Relaxed structures: In0.375Al0.375Ga0.25As/Al0.125Ga0.875As0.1875Sb0.8125 on In0.375Al0.625As(001)

Each layer is strained to the substrate's lattice, and an alloy is one quasirandom cell.

Bulk In0.375Al0.375Ga0.25As, strained in its (001) plane (6 Al, 16 As, 4 Ga and 6 In atoms), relaxed in r2SCAN+rVV10:
32
Lattice="8.235 0 0 0 8.235 0 0 0 11.6254" pbc="T T T"
Ga 4.139 0.02 0.656
In 8.21 0.017 0.652
Al 4.14 4.102 0.657
In 8.207 4.101 0.65
As 2.153 0.001 2.088
As 2.163 4.119 2.062
As 6.08 0.093 2.182
As 6.067 4.021 2.162
In 2.106 2.074 3.659
Ga 6.121 2.072 3.662
In 2.116 6.163 3.659
In 6.127 6.162 3.659
As 8.139 2.155 5.086
As 4.21 2.06 5.225
As 0.004 6.077 5.176
As 4.122 6.179 5.316
Al 4.133 0.018 6.62
In 8.225 0.02 6.611
Al 4.131 4.102 6.619
Al 8.219 4.097 6.607
As 2.07 4.101 7.994
As 6.163 4.116 8.012
As 2.169 0.009 8.08
As 6.073 0.001 8.092
Al 2.104 2.072 9.415
Ga 6.126 2.073 9.42
Al 2.108 6.159 9.418
Ga 6.131 6.162 9.424
As 8.232 2.058 10.676
As 8.228 6.177 10.702
As 4.116 2.075 10.871
As 4.133 6.164 10.895

A superlattice of the two layers (11 Al, 29 As, 26 Ga, 11 In and 19 Sb atoms), relaxed in r2SCAN:
96
Lattice="8.235 0 0 0 8.235 0 0 0 36.0843" pbc="T T T"
In 8.207 0.03 0.591
In 8.202 4.093 0.578
Ga 4.147 0.017 0.747
Al 4.145 4.11 0.743
As 2.121 4.123 2.062
As 2.115 8.234 2.094
As 6.122 0.099 2.201
As 6.11 4.018 2.174
In 2.084 2.076 3.659
Ga 6.141 2.072 3.675
In 2.089 6.163 3.664
In 6.152 6.164 3.667
As 8.14 2.156 5.107
As 4.204 2.06 5.204
As 0.004 6.075 5.202
As 4.12 6.178 5.291
Al 4.129 0.016 6.598
In 8.225 0.021 6.62
Al 4.128 4.102 6.596
Al 8.218 4.095 6.614
As 2.075 4.1 7.975
As 6.154 4.113 7.991
As 2.176 0.008 8.067
As 6.063 -0.001 8.076
Al 2.104 2.074 9.391
Ga 6.119 2.073 9.395
Al 2.106 6.154 9.393
Ga 6.125 6.157 9.398
As 8.231 2.06 10.641
As 8.225 6.173 10.667
As 4.112 2.082 10.841
As 4.128 6.152 10.861
Ga 4.132 0.015 12.218
In 8.206 0.016 12.234
In 8.206 4.1 12.242
Al 4.135 4.101 12.26
As 2.158 8.232 13.65
As 6.063 0.092 13.738
As 2.155 4.119 13.663
As 6.069 4.022 13.754
In 2.114 2.056 15.233
Ga 6.115 2.056 15.227
In 2.115 6.178 15.238
In 6.121 6.177 15.228
As 8.133 2.056 16.644
As 8.231 6.173 16.744
As 4.215 2.056 16.796
As 4.124 6.178 16.89
Al 8.211 0.019 18.036
Ga 8.208 4.089 18.063
Ga 4.145 0.02 18.218
Ga 4.143 4.096 18.206
Sb 2.001 0.02 19.693
Sb 2.006 4.097 19.691
Sb 6.231 4.118 19.747
Sb 6.241 8.232 19.75
Ga 1.952 2.058 21.298
Ga 6.286 2.057 21.319
Al 1.951 6.178 21.291
Ga 6.274 6.176 21.334
As 0.007 2.059 22.785
Sb 4.114 2.059 22.766
As 0.009 6.176 22.786
Sb 4.113 6.176 22.814
Ga 0.004 0.002 24.174
Ga 0.004 4.116 24.173
Ga 4.119 0.028 24.365
Ga 4.119 4.09 24.36
Sb 2.008 4.093 25.847
Sb 6.232 4.091 25.845
Sb 2.005 0.024 25.853
Sb 6.235 0.025 25.852
Ga 2.043 6.172 27.384
Ga 6.197 6.172 27.383
Ga 1.953 2.063 27.479
Ga 6.287 2.063 27.482
Sb 4.119 6.178 28.948
As 0.005 2.071 28.967
Sb 4.118 2.058 28.962
Sb 0.003 6.17 28.968
Al 0.008 0.112 30.429
Ga 0.004 4.025 30.453
Ga 4.115 4.121 30.541
Ga 4.116 8.233 30.547
Sb 2.027 0.003 32.087
Sb 6.212 0.018 32.071
Sb 2.032 4.115 32.09
Sb 6.204 4.101 32.077
Ga 6.258 6.182 33.644
Ga 2.012 2.055 33.672
Ga 6.222 2.055 33.674
Al 1.975 6.182 33.712
As 8.232 2.057 35.042
As 8.209 6.183 35.096
Sb 4.12 2.059 35.222
Sb 4.158 6.185 35.226
